Relaxed structures from a DFT study of Si at the coincidence interface of Mo(110) with O-terminated α-quartz SiO2(0001)

They can include metastable forms and reference structures, such as a clean host or a free molecule. Learned potentials proposed many of the starting structures, and made any amorphous part.

A periodic cell (Mo101O72Si31), relaxed in r2SCAN with the first 35 atoms held:
204
Lattice="-5.4572 7.7176 0 -11.8239 -5.1451 0 0.0711 -0.8247 23.7967" pbc="T T T"
Mo -11.497 -1.322 0.016
Mo -6.066 6.372 0.036
Mo -10.755 -3.882 0.142
Mo -14.227 -1.244 0.085
Mo -3.311 -1.147 0.101
Mo -9.755 1.146 0.109
Mo -10.728 4.047 0.104
Mo -8.928 -1.288 0.152
Mo -15.163 1.236 0.177
Mo -4.249 1.394 0.173
Mo -5.194 3.97 0.153
Si -12.531 -2.792 21.05
Si -7.523 -2.19 21.165
Si -2.848 -1.933 21.163
Si -14.877 1.474 21.179
Si -10.098 1.715 21.177
Si -5.642 1.717 21.191
O -11.284 -2.181 21.86
O -13.486 1.748 22.001
O -7.02 1.66 22.048
O -8.462 -3.113 22.134
O -4.182 -2.129 22.053
O -1.855 1.932 22.136
O -6.837 -1.115 22.19
O -10.925 0.724 22.181
O -9.459 2.805 22.216
O -1.784 -1.354 22.317
O -4.506 1.902 22.337
O -16.039 1.476 22.351
Mo -13.236 3.101 23.634
Mo -7.103 0.399 23.694
Mo -1.542 0.508 23.728
Mo -12.432 0.595 23.664
Mo -7.851 2.904 23.659
Mo -5.852 -2.061 23.792
Mo -11.583 2.623 2.143
Mo -11.58 -5.106 2.206
Mo -9.72 -2.567 2.224
Mo -13.32 0.017 2.226
Mo -10.664 0.046 2.243
Mo -7.887 -0.004 2.247
Mo -5.203 0.037 2.207
Mo -14.245 2.588 2.199
Mo -8.793 2.592 2.158
Mo -6.121 2.616 2.204
Mo -3.341 2.596 2.224
Mo -9.714 5.158 2.216
Mo -7.02 5.18 2.21
Mo -12.468 -2.542 2.251
Mo -7.016 -2.51 2.252
Mo -2.428 0.028 2.281
Mo -4.253 5.176 2.262
Mo -9.737 1.326 4.441
Mo -10.621 3.878 4.439
Mo -7.912 3.884 4.45
Mo -10.622 -3.838 4.465
Mo -11.536 -1.273 4.469
Mo -6.08 -1.274 4.453
Mo -3.368 -1.258 4.466
Mo -14.272 -1.25 4.473
Mo -8.824 -1.243 4.464
Mo -15.181 1.319 4.452
Mo -12.447 1.319 4.458
Mo -7.003 1.315 4.453
Mo -4.278 1.313 4.471
Mo -1.545 1.313 4.455
Mo -13.349 3.88 4.454
Mo -5.186 3.88 4.466
Mo -6.082 6.445 4.474
Mo -12.449 -2.54 6.643
Mo -11.535 -5.112 6.669
Mo -9.71 -2.552 6.683
Mo -6.993 -2.547 6.685
Mo -13.368 0.026 6.666
Mo -10.631 0.038 6.677
Mo -7.903 0.02 6.677
Mo -5.178 0.036 6.687
Mo -2.441 0.019 6.677
Mo -14.272 2.597 6.69
Mo -11.548 2.605 6.7
Mo -8.817 2.608 6.689
Mo -6.095 2.604 6.693
Mo -3.367 2.604 6.681
Mo -9.723 5.163 6.694
Mo -6.996 5.17 6.697
Mo -4.265 5.17 6.7
Mo -10.618 -3.801 8.88
Mo -14.282 -1.279 8.901
Mo -6.071 -1.293 8.925
Mo -3.37 -1.265 8.924
Mo -11.522 -1.217 8.885
Mo -8.847 -1.226 8.923
Mo -15.18 1.315 8.94
Mo -12.446 1.312 8.889
Mo -9.709 1.319 8.93
Mo -7.017 1.34 8.918
Mo -4.229 1.275 8.903
Mo -1.557 1.29 8.879
Mo -6.088 6.466 8.89
Mo -13.381 3.89 8.984
Mo -10.627 3.873 8.959
Mo -7.92 3.902 8.966
Mo -5.161 3.89 8.969
Si -12.46 -2.518 10.828
Mo -11.539 2.464 10.943
Mo -6.999 5.336 10.942
Mo -11.517 -4.994 11.031
Mo -7.88 -0.041 10.989
Mo -5.201 0.07 10.968
Mo -7.082 -2.386 11.132
Mo -13.379 -0.028 11.065
Mo -5.999 2.423 11.066
Mo -14.249 2.611 11.144
Mo -4.295 5.165 11.136
Mo -9.726 -2.52 11.215
Mo -3.395 2.598 11.204
Mo -8.809 2.732 11.243
Mo -10.843 -0.108 11.306
Mo -2.238 0.181 11.251
Mo -9.775 5.007 11.254
O -4.019 -0.803 12.47
O -10.135 -4.188 12.578
O -14.761 -0.873 12.586
O -9.009 0.785 12.551
O -12.713 2.841 12.647
O -7.226 2.838 12.734
O -5.814 5.038 12.656
O -5.831 -2.742 12.841
O -10.195 -1.389 12.947
O -0.618 0.01 12.906
O -2.961 1.41 12.897
O -12.488 0.161 12.971
Si -3.687 0.217 13.722
Si -11.904 3.751 13.729
Si -6.485 3.96 13.659
Si -11.148 -4.77 13.794
Si -13.591 -0.704 13.778
Si -9.312 -0.289 13.766
O -12.99 -2.109 14.262
O -15.737 1.718 14.354
O -7.99 -0.907 14.464
O -10.737 2.93 14.5
O -5.316 3.246 14.508
O -4.975 0.663 14.581
O -2.672 -0.509 14.731
O -7.525 4.644 14.674
O -7.506 -3.45 14.838
O -10.171 0.404 14.932
O -11.493 -3.93 15.13
O -14.206 -0.119 15.149
Si -5.413 1.948 15.46
Si -12.493 -2.763 15.643
Si -7.787 -2.055 15.599
Si -10.529 1.801 15.646
Si -8.081 5.844 15.581
Si -15.23 0.995 15.695
O -4.098 -2.314 16.044
O -6.913 1.723 15.983
O -4.684 5.503 16.445
O -9.114 -2.188 16.479
O -11.878 1.596 16.478
O -1.906 1.855 16.543
O -11.673 -1.753 16.606
O -6.566 -1.714 16.58
O -14.443 1.943 16.745
O -9.354 2.207 16.674
O -4.479 2.226 16.726
O -7.18 6.146 16.876
Si -5.126 -1.974 17.233
Si -7.881 1.916 17.257
Si -10.332 -1.911 17.49
Si -3.098 2.334 17.53
Si -5.722 6.066 17.548
Si -13.045 1.824 17.554
O -11.587 -5.364 18.05
O -4.688 -0.608 17.96
O -14.74 -1.306 18.079
O -7.795 0.571 18.155
O -7.447 3.174 18.171
O -10.556 4.52 18.286
O -10.103 -0.562 18.355
O -12.79 3.199 18.371
O -10.417 -3.127 18.529
O -13.064 0.598 18.602
O -3.217 1.378 18.822
O -5.805 5.113 18.835
Si -10.957 -4.462 19.221
Si -8.781 -0.169 19.207
Si -13.912 -0.595 19.275
Si -4.066 0.086 19.267
Si -11.526 3.672 19.265
Si -6.695 3.903 19.398
O -12.975 -1.702 19.949
O -8.188 -1.515 19.859
O -10.847 2.365 19.907
O -2.996 -0.871 19.982
O -15.195 2.565 20.031
O -5.659 2.943 20.156
O -12.134 -4.151 20.273
O -5.274 0.42 20.294
O -14.857 0.031 20.434
O -8.99 0.813 20.449
O -6.403 -3.141 20.534
O -7.769 4.422 20.487

A periodic cell (Mo100O72Si31), relaxed in r2SCAN with the first 35 atoms held:
203
Lattice="-5.4572 7.7176 0 -11.8239 -5.1451 0 0.0711 -0.8247 23.7967" pbc="T T T"
Mo -11.497 -1.322 0.016
Mo -6.066 6.372 0.036
Mo -10.755 -3.882 0.142
Mo -14.227 -1.244 0.085
Mo -3.311 -1.147 0.101
Mo -9.755 1.146 0.109
Mo -10.728 4.047 0.104
Mo -8.928 -1.288 0.152
Mo -15.163 1.236 0.177
Mo -4.249 1.394 0.173
Mo -5.194 3.97 0.153
Si -12.531 -2.792 21.05
Si -7.523 -2.19 21.165
Si -2.848 -1.933 21.163
Si -14.877 1.474 21.179
Si -10.098 1.715 21.177
Si -5.642 1.717 21.191
O -11.284 -2.181 21.86
O -13.486 1.748 22.001
O -7.02 1.66 22.048
O -8.462 -3.113 22.134
O -4.182 -2.129 22.053
O -1.855 1.932 22.136
O -6.837 -1.115 22.19
O -10.925 0.724 22.181
O -9.459 2.805 22.216
O -1.784 -1.354 22.317
O -4.506 1.902 22.337
O -16.039 1.476 22.351
Mo -13.236 3.101 23.634
Mo -7.103 0.399 23.694
Mo -1.542 0.508 23.728
Mo -12.432 0.595 23.664
Mo -7.851 2.904 23.659
Mo -5.852 -2.061 23.792
Mo -11.593 2.615 2.147
Mo -11.586 -5.109 2.214
Mo -9.732 -2.569 2.232
Mo -13.326 0.01 2.237
Mo -10.674 0.043 2.246
Mo -5.208 0.034 2.208
Mo -14.255 2.583 2.205
Mo -8.8 2.588 2.158
Mo -6.126 2.612 2.205
Mo -3.342 2.591 2.228
Mo -9.722 5.154 2.216
Mo -7.022 5.178 2.212
Mo -12.473 -2.547 2.263
Mo -7.026 -2.515 2.252
Mo -7.899 -0.009 2.252
Mo -2.43 0.024 2.287
Mo -4.256 5.171 2.268
Mo -9.756 1.311 4.448
Mo -7.015 1.307 4.448
Mo -10.636 3.87 4.44
Mo -7.928 3.87 4.444
Mo -10.641 -3.845 4.486
Mo -14.278 -1.261 4.493
Mo -11.553 -1.288 4.497
Mo -6.096 -1.281 4.452
Mo -3.376 -1.267 4.464
Mo -8.846 -1.249 4.467
Mo -15.192 1.31 4.47
Mo -12.462 1.309 4.472
Mo -4.281 1.302 4.476
Mo -1.55 1.307 4.471
Mo -13.372 3.875 4.466
Mo -5.192 3.868 4.47
Mo -6.093 6.436 4.484
Mo -11.557 -5.117 6.697
Mo -12.469 -2.558 6.718
Mo -9.743 -2.569 6.718
Mo -7.023 -2.566 6.677
Mo -13.386 0.001 6.707
Mo -10.668 0.015 6.709
Mo -7.933 0.002 6.676
Mo -5.198 0.018 6.674
Mo -2.446 0.015 6.698
Mo -14.296 2.589 6.703
Mo -11.577 2.587 6.698
Mo -8.838 2.59 6.678
Mo -6.112 2.592 6.677
Mo -3.363 2.579 6.707
Mo -9.744 5.15 6.685
Mo -7.011 5.158 6.687
Mo -4.276 5.153 6.709
Mo -6.108 -1.301 8.898
Mo -3.4 -1.283 8.907
Mo -8.885 -1.242 8.913
Mo -15.216 1.297 8.932
Mo -12.487 1.296 8.899
Mo -9.743 1.298 8.925
Mo -7.031 1.318 8.896
Mo -4.259 1.268 8.872
Mo -10.649 3.86 8.942
Mo -7.948 3.885 8.944
Mo -5.194 3.87 8.939
Mo -6.093 6.434 8.893
Mo -10.636 -3.819 8.992
Mo -14.299 -1.301 8.955
Mo -11.584 -1.277 9.05
Mo -1.524 1.289 9.033
Mo -13.406 3.863 8.981
Si -11.483 -5.224 10.909
Mo -5.221 0.027 10.943
Mo -11.55 2.458 10.938
Mo -7.915 -0.011 10.963
Mo -2.434 -0.008 11.044
Mo -5.986 2.411 11.049
Mo -7.032 5.287 10.952
Mo -7.127 -2.389 11.103
Mo -13.451 0.08 11.061
Mo -4.312 5.116 11.121
Mo -10.838 -0.024 11.221
Mo -14.307 2.604 11.236
Mo -3.532 2.552 11.21
Mo -9.583 -2.504 11.296
Mo -8.816 2.773 11.261
Mo -9.799 4.951 11.28
O -12.074 -4.893 12.493
O -14.704 -0.987 12.518
O -4.144 -0.848 12.512
O -8.923 0.828 12.581
O -12.703 2.749 12.67
O -7.191 2.88 12.701
O -5.84 5.123 12.704
O -9.757 -3.911 12.817
O -5.884 -2.792 12.8
O -2.878 1.312 12.764
O -10.22 -1.311 12.866
O -12.469 0.043 12.878
Si -10.946 -4.647 13.665
Si -13.577 -0.771 13.734
Si -9.305 -0.273 13.737
Si -3.612 0.177 13.675
Si -11.91 3.705 13.724
Si -6.45 3.972 13.663
O -15.702 1.733 14.242
O -13.011 -2.163 14.258
O -8.017 -0.959 14.434
O -10.71 2.922 14.485
O -5.262 3.218 14.454
O -2.526 -0.591 14.583
O -4.804 0.672 14.637
O -7.482 4.557 14.749
O -7.475 -3.487 14.858
O -10.173 0.391 14.914
O -11.535 -4.002 15.034
O -14.196 -0.108 15.063
Si -5.344 1.953 15.455
Si -12.487 -2.833 15.62
Si -7.777 -2.081 15.585
Si -15.208 1.026 15.601
Si -10.495 1.796 15.633
Si -8.028 5.835 15.554
O -4.068 -2.243 16.009
O -6.844 1.686 15.967
O -4.663 5.549 16.369
O -9.089 -2.229 16.484
O -6.547 -1.697 16.541
O -11.831 1.6 16.487
O -1.899 1.808 16.538
O -11.649 -1.825 16.569
O -9.293 2.194 16.63
O -14.403 1.95 16.665
O -4.463 2.294 16.741
O -7.154 6.185 16.857
Si -5.11 -1.957 17.204
Si -7.83 1.894 17.231
Si -10.316 -1.933 17.476
Si -13.032 1.836 17.523
Si -3.072 2.335 17.531
Si -5.685 6.076 17.507
O -11.548 -5.367 18.044
O -4.688 -0.602 17.962
O -14.687 -1.304 18.061
O -7.778 0.555 18.142
O -7.412 3.154 18.152
O -10.549 4.516 18.241
O -10.094 -0.565 18.316
O -12.787 3.209 18.347
O -10.408 -3.12 18.546
O -13.066 0.621 18.586
O -3.215 1.385 18.824
O -5.767 5.09 18.773
Si -10.949 -4.458 19.225
Si -8.782 -0.169 19.19
Si -11.519 3.683 19.241
Si -13.892 -0.581 19.268
Si -4.066 0.093 19.267
Si -6.671 3.906 19.372
O -8.212 -1.51 19.872
O -10.855 2.383 19.915
O -12.961 -1.684 19.959
O -3 -0.857 19.994
O -15.19 2.576 20.044
O -5.653 2.954 20.165
O -12.14 -4.148 20.263
O -5.28 0.425 20.289
O -14.852 0.039 20.42
O -8.998 0.826 20.422
O -6.398 -3.112 20.5
O -7.752 4.445 20.451

A periodic cell (Mo100O72Si31), relaxed in r2SCAN with the first 35 atoms held:
203
Lattice="-5.4572 7.7176 0 -11.8239 -5.1451 0 0.0711 -0.8247 23.7967" pbc="T T T"
Mo -11.497 -1.322 0.016
Mo -6.066 6.372 0.036
Mo -10.755 -3.882 0.142
Mo -14.227 -1.244 0.085
Mo -3.311 -1.147 0.101
Mo -9.755 1.146 0.109
Mo -10.728 4.047 0.104
Mo -8.928 -1.288 0.152
Mo -15.163 1.236 0.177
Mo -4.249 1.394 0.173
Mo -5.194 3.97 0.153
Si -12.531 -2.792 21.05
Si -7.523 -2.19 21.165
Si -2.848 -1.933 21.163
Si -14.877 1.474 21.179
Si -10.098 1.715 21.177
Si -5.642 1.717 21.191
O -11.284 -2.181 21.86
O -13.486 1.748 22.001
O -7.02 1.66 22.048
O -8.462 -3.113 22.134
O -4.182 -2.129 22.053
O -1.855 1.932 22.136
O -6.837 -1.115 22.19
O -10.925 0.724 22.181
O -9.459 2.805 22.216
O -1.784 -1.354 22.317
O -4.506 1.902 22.337
O -16.039 1.476 22.351
Mo -13.236 3.101 23.634
Mo -7.103 0.399 23.694
Mo -1.542 0.508 23.728
Mo -12.432 0.595 23.664
Mo -7.851 2.904 23.659
Mo -5.852 -2.061 23.792
Mo -11.584 2.624 2.143
Mo -11.578 -5.1 2.213
Mo -9.722 -2.562 2.227
Mo -13.319 0.019 2.232
Mo -10.665 0.049 2.244
Mo -7.886 -0.001 2.247
Mo -5.197 0.042 2.21
Mo -14.246 2.591 2.201
Mo -8.79 2.596 2.156
Mo -6.116 2.621 2.203
Mo -3.333 2.598 2.228
Mo -9.711 5.161 2.215
Mo -7.013 5.187 2.213
Mo -12.466 -2.537 2.26
Mo -7.017 -2.506 2.25
Mo -2.423 0.032 2.281
Mo -4.249 5.178 2.265
Mo -6.076 -1.266 4.446
Mo -9.737 1.332 4.436
Mo -6.997 1.321 4.448
Mo -10.614 3.889 4.43
Mo -7.907 3.889 4.448
Mo -10.625 -3.831 4.478
Mo -11.538 -1.268 4.481
Mo -14.262 -1.245 4.486
Mo -8.83 -1.234 4.464
Mo -3.358 -1.245 4.467
Mo -15.179 1.326 4.464
Mo -12.443 1.326 4.463
Mo -4.266 1.319 4.47
Mo -1.537 1.326 4.475
Mo -13.349 3.89 4.454
Mo -5.172 3.884 4.473
Mo -6.077 6.454 4.48
Mo -11.531 -5.089 6.698
Mo -12.44 -2.529 6.704
Mo -9.724 -2.531 6.702
Mo -6.988 -2.538 6.663
Mo -13.355 0.028 6.684
Mo -10.64 0.039 6.694
Mo -7.899 0.034 6.661
Mo -5.165 0.049 6.68
Mo -2.421 0.038 6.699
Mo -14.269 2.614 6.691
Mo -11.541 2.614 6.683
Mo -8.81 2.617 6.676
Mo -6.08 2.62 6.68
Mo -3.347 2.615 6.704
Mo -9.716 5.177 6.681
Mo -6.979 5.186 6.689
Mo -4.254 5.176 6.699
Mo -10.616 -3.79 8.931
Mo -6.072 -1.272 8.897
Mo -3.355 -1.25 8.911
Mo -8.837 -1.222 8.884
Mo -15.16 1.336 8.908
Mo -12.454 1.342 8.88
Mo -9.7 1.328 8.915
Mo -6.997 1.343 8.887
Mo -4.209 1.285 8.888
Mo -13.36 3.905 8.944
Mo -10.612 3.883 8.935
Mo -7.913 3.909 8.944
Mo -6.068 6.475 8.886
Mo -14.281 -1.271 8.974
Mo -11.566 -1.231 9.036
Mo -1.515 1.337 9.021
Mo -5.15 3.913 8.954
Mo -5.18 0.035 10.939
Si -13.453 0.173 10.872
Mo -11.534 2.501 10.95
Mo -7.005 5.329 10.93
Mo -11.463 -5.122 11.022
Mo -7.883 0.013 10.954
Mo -5.972 2.429 11.035
Mo -7.119 -2.371 11.097
Mo -10.685 0.035 11.085
Mo -14.234 2.664 11.127
Mo -9.575 -2.492 11.225
Mo -2.254 0.087 11.178
Mo -4.223 5.197 11.192
Mo -3.533 2.549 11.25
Mo -8.795 2.777 11.262
Mo -9.771 4.963 11.267
O -12.779 -0.159 12.426
O -10.221 -4.078 12.526
O -4.132 -0.859 12.512
O -8.901 0.846 12.584
O -5.813 5.052 12.641
O -12.704 2.624 12.727
O -7.194 2.849 12.692
O -3.279 4.005 12.725
O -5.933 -2.839 12.78
O -10.232 -1.298 12.809
O -0.651 0.11 12.815
O -2.951 1.337 12.826
Si -13.762 -0.791 13.584
Si -6.485 3.969 13.642
Si -9.35 -0.252 13.712
Si -3.697 0.186 13.698
Si -11.986 3.685 13.728
Si -11.208 -4.67 13.753
O -13.011 -2.051 14.226
O -15.823 1.805 14.31
O -8.082 -0.915 14.465
O -5.356 3.257 14.536
O -4.945 0.685 14.585
O -10.785 2.996 14.575
O -7.567 4.634 14.621
O -2.654 -0.515 14.697
O -7.629 -3.465 14.775
O -10.286 0.433 14.828
O -14.128 0.062 14.911
O -11.541 -3.856 15.101
Si -5.428 1.947 15.466
Si -12.537 -2.69 15.62
Si -7.845 -2.077 15.574
Si -15.199 1.059 15.587
Si -10.557 1.8 15.642
Si -8.066 5.841 15.551
O -6.922 1.675 15.977
O -4.071 -2.295 16.054
O -4.594 5.498 16.388
O -9.14 -2.186 16.503
O -6.571 -1.773 16.501
O -11.866 1.572 16.524
O -1.956 1.907 16.497
O -11.707 -1.714 16.606
O -9.35 2.146 16.648
O -14.42 1.979 16.669
O -4.528 2.24 16.753
O -7.108 6.125 16.805
Si -5.147 -1.996 17.207
Si -7.886 1.87 17.252
Si -10.371 -1.905 17.496
Si -13.068 1.83 17.547
Si -3.132 2.333 17.528
Si -5.657 6.026 17.49
O -11.56 -5.411 18.049
O -4.753 -0.633 17.969
O -14.768 -1.32 18.101
O -7.806 0.52 18.143
O -7.471 3.126 18.179
O -10.579 4.485 18.247
O -10.137 -0.566 18.376
O -12.822 3.196 18.381
O -10.467 -3.134 18.516
O -13.126 0.606 18.594
O -3.223 1.339 18.789
O -5.777 5.045 18.753
Si -10.97 -4.478 19.217
Si -8.801 -0.182 19.211
Si -13.936 -0.6 19.284
Si -4.091 0.066 19.256
Si -11.542 3.665 19.256
Si -6.692 3.884 19.372
O -8.223 -1.525 19.875
O -10.868 2.364 19.917
O -12.98 -1.696 19.954
O -3.016 -0.883 19.973
O -15.201 2.568 20.036
O -5.657 2.938 20.151
O -12.148 -4.156 20.267
O -5.282 0.418 20.297
O -14.872 0.025 20.45
O -8.989 0.827 20.435
O -6.397 -3.12 20.513
O -7.745 4.439 20.468

A periodic cell (Mo100O72Si31), relaxed in r2SCAN with the first 35 atoms held:
203
Lattice="-5.4572 7.7176 0 -11.8239 -5.1451 0 0.0711 -0.8247 23.7967" pbc="T T T"
Mo -11.497 -1.322 0.016
Mo -6.066 6.372 0.036
Mo -10.755 -3.882 0.142
Mo -14.227 -1.244 0.085
Mo -3.311 -1.147 0.101
Mo -9.755 1.146 0.109
Mo -10.728 4.047 0.104
Mo -8.928 -1.288 0.152
Mo -15.163 1.236 0.177
Mo -4.249 1.394 0.173
Mo -5.194 3.97 0.153
Si -12.531 -2.792 21.05
Si -7.523 -2.19 21.165
Si -2.848 -1.933 21.163
Si -14.877 1.474 21.179
Si -10.098 1.715 21.177
Si -5.642 1.717 21.191
O -11.284 -2.181 21.86
O -13.486 1.748 22.001
O -7.02 1.66 22.048
O -8.462 -3.113 22.134
O -4.182 -2.129 22.053
O -1.855 1.932 22.136
O -6.837 -1.115 22.19
O -10.925 0.724 22.181
O -9.459 2.805 22.216
O -1.784 -1.354 22.317
O -4.506 1.902 22.337
O -16.039 1.476 22.351
Mo -13.236 3.101 23.634
Mo -7.103 0.399 23.694
Mo -1.542 0.508 23.728
Mo -12.432 0.595 23.664
Mo -7.851 2.904 23.659
Mo -5.852 -2.061 23.792
Mo -11.583 2.618 2.144
Mo -11.581 -5.106 2.211
Mo -9.725 -2.567 2.225
Mo -13.321 0.012 2.233
Mo -10.663 0.044 2.247
Mo -7.889 -0.007 2.25
Mo -5.203 0.036 2.211
Mo -14.244 2.586 2.201
Mo -8.792 2.593 2.159
Mo -6.119 2.616 2.206
Mo -3.338 2.593 2.227
Mo -9.713 5.157 2.217
Mo -7.017 5.181 2.213
Mo -12.466 -2.544 2.254
Mo -7.017 -2.514 2.253
Mo -2.427 0.027 2.285
Mo -4.252 5.178 2.262
Mo -9.738 1.318 4.444
Mo -13.354 3.877 4.447
Mo -10.617 3.878 4.446
Mo -10.626 -3.84 4.472
Mo -14.263 -1.25 4.474
Mo -11.539 -1.281 4.484
Mo -6.078 -1.276 4.457
Mo -3.367 -1.258 4.466
Mo -8.826 -1.249 4.469
Mo -15.182 1.312 4.461
Mo -12.441 1.317 4.463
Mo -7.003 1.31 4.454
Mo -4.268 1.311 4.477
Mo -1.544 1.313 4.469
Mo -7.913 3.878 4.45
Mo -5.18 3.87 4.471
Mo -6.085 6.443 4.478
Mo -11.544 -5.106 6.686
Mo -9.718 -2.561 6.699
Mo -6.992 -2.557 6.679
Mo -12.45 -2.546 6.696
Mo -13.364 0.004 6.686
Mo -10.641 0.023 6.697
Mo -7.906 0.013 6.672
Mo -5.178 0.03 6.681
Mo -2.436 0.024 6.706
Mo -14.269 2.596 6.687
Mo -11.55 2.592 6.69
Mo -8.806 2.591 6.7
Mo -6.089 2.602 6.68
Mo -3.355 2.587 6.706
Mo -9.725 5.162 6.686
Mo -7.002 5.174 6.691
Mo -4.259 5.16 6.691
Mo -10.612 -3.816 8.924
Mo -14.291 -1.275 8.941
Mo -6.085 -1.289 8.9
Mo -8.869 -1.24 8.901
Mo -3.39 -1.25 8.942
Mo -15.185 1.314 8.901
Mo -12.443 1.301 8.882
Mo -9.713 1.3 8.931
Mo -6.978 1.315 8.917
Mo -4.23 1.272 8.923
Mo -7.918 3.897 8.934
Mo -5.179 3.913 8.925
Mo -6.077 6.455 8.87
Mo -11.568 -1.275 9.011
Mo -1.512 1.312 9.001
Mo -13.361 3.864 8.959
Mo -10.607 3.861 8.957
Mo -7.907 -0.011 10.948
Mo -11.487 -5.124 11.033
Si -5.32 0.036 10.976
Mo -13.437 0.062 11.047
Mo -11.528 2.426 10.969
Mo -5.982 2.483 11.001
Mo -7.025 5.319 10.968
Mo -7.13 -2.383 11.08
Mo -2.214 0.086 11.125
Mo -14.209 2.581 11.136
Mo -4.31 5.194 11.133
Mo -9.564 -2.486 11.23
Mo -10.801 -0.03 11.218
Mo -3.572 2.539 11.184
Mo -9.743 4.958 11.199
Mo -8.778 2.773 11.28
O -4.451 -0.688 12.329
O -10.168 -4.123 12.505
O -14.71 -0.975 12.497
O -8.938 0.823 12.576
O -5.888 -2.856 12.737
O -12.717 2.664 12.721
O -7.173 2.803 12.725
O -5.829 5.071 12.703
O -12.431 -0.056 12.841
O -3.02 1.32 12.758
O -10.147 -1.381 12.886
O -0.621 0.156 12.85
Si -3.812 0.169 13.586
Si -13.581 -0.787 13.717
Si -9.301 -0.273 13.74
Si -11.946 3.693 13.712
Si -6.454 3.926 13.662
Si -11.143 -4.697 13.759
O -13.072 -2.186 14.293
O -15.735 1.775 14.291
O -2.774 -0.737 14.405
O -7.998 -0.886 14.482
O -10.75 2.958 14.528
O -5.256 3.217 14.482
O -4.937 0.65 14.621
O -7.501 4.504 14.737
O -7.554 -3.442 14.784
O -10.224 0.399 14.873
O -14.175 -0.059 15.022
O -11.472 -3.914 15.134
Si -5.382 1.948 15.469
Si -8.084 5.795 15.485
Si -7.797 -2.061 15.586
Si -15.208 1.028 15.614
Si -10.535 1.787 15.629
Si -12.504 -2.787 15.671
O -6.882 1.722 15.989
O -4.066 -2.325 16.062
O -4.649 5.518 16.375
O -9.116 -2.183 16.48
O -6.551 -1.762 16.549
O -11.866 1.577 16.486
O -11.688 -1.75 16.603
O -1.893 1.803 16.585
O -9.34 2.156 16.641
O -14.422 1.952 16.688
O -4.465 2.239 16.74
O -7.131 6.279 16.693
Si -5.118 -1.993 17.228
Si -7.878 1.876 17.246
Si -10.341 -1.914 17.486
Si -13.048 1.827 17.537
Si -5.721 6.077 17.453
Si -3.091 2.32 17.552
O -11.572 -5.393 18.047
O -4.708 -0.619 17.962
O -14.721 -1.314 18.075
O -7.797 0.518 18.126
O -7.499 3.118 18.198
O -10.549 4.499 18.28
O -10.122 -0.569 18.36
O -12.795 3.202 18.355
O -10.429 -3.141 18.51
O -13.087 0.612 18.596
O -5.872 5.075 18.698
O -3.236 1.374 18.844
Si -10.962 -4.473 19.213
Si -8.791 -0.177 19.202
Si -13.913 -0.591 19.276
Si -4.085 0.075 19.27
Si -11.532 3.667 19.258
Si -6.71 3.886 19.372
O -8.214 -1.519 19.872
O -10.873 2.36 19.919
O -12.972 -1.69 19.957
O -3.008 -0.879 19.977
O -15.198 2.569 20.035
O -5.66 2.947 20.148
O -12.142 -4.147 20.259
O -5.29 0.414 20.297
O -14.868 0.033 20.429
O -8.988 0.832 20.424
O -6.403 -3.127 20.517
O -7.751 4.433 20.481
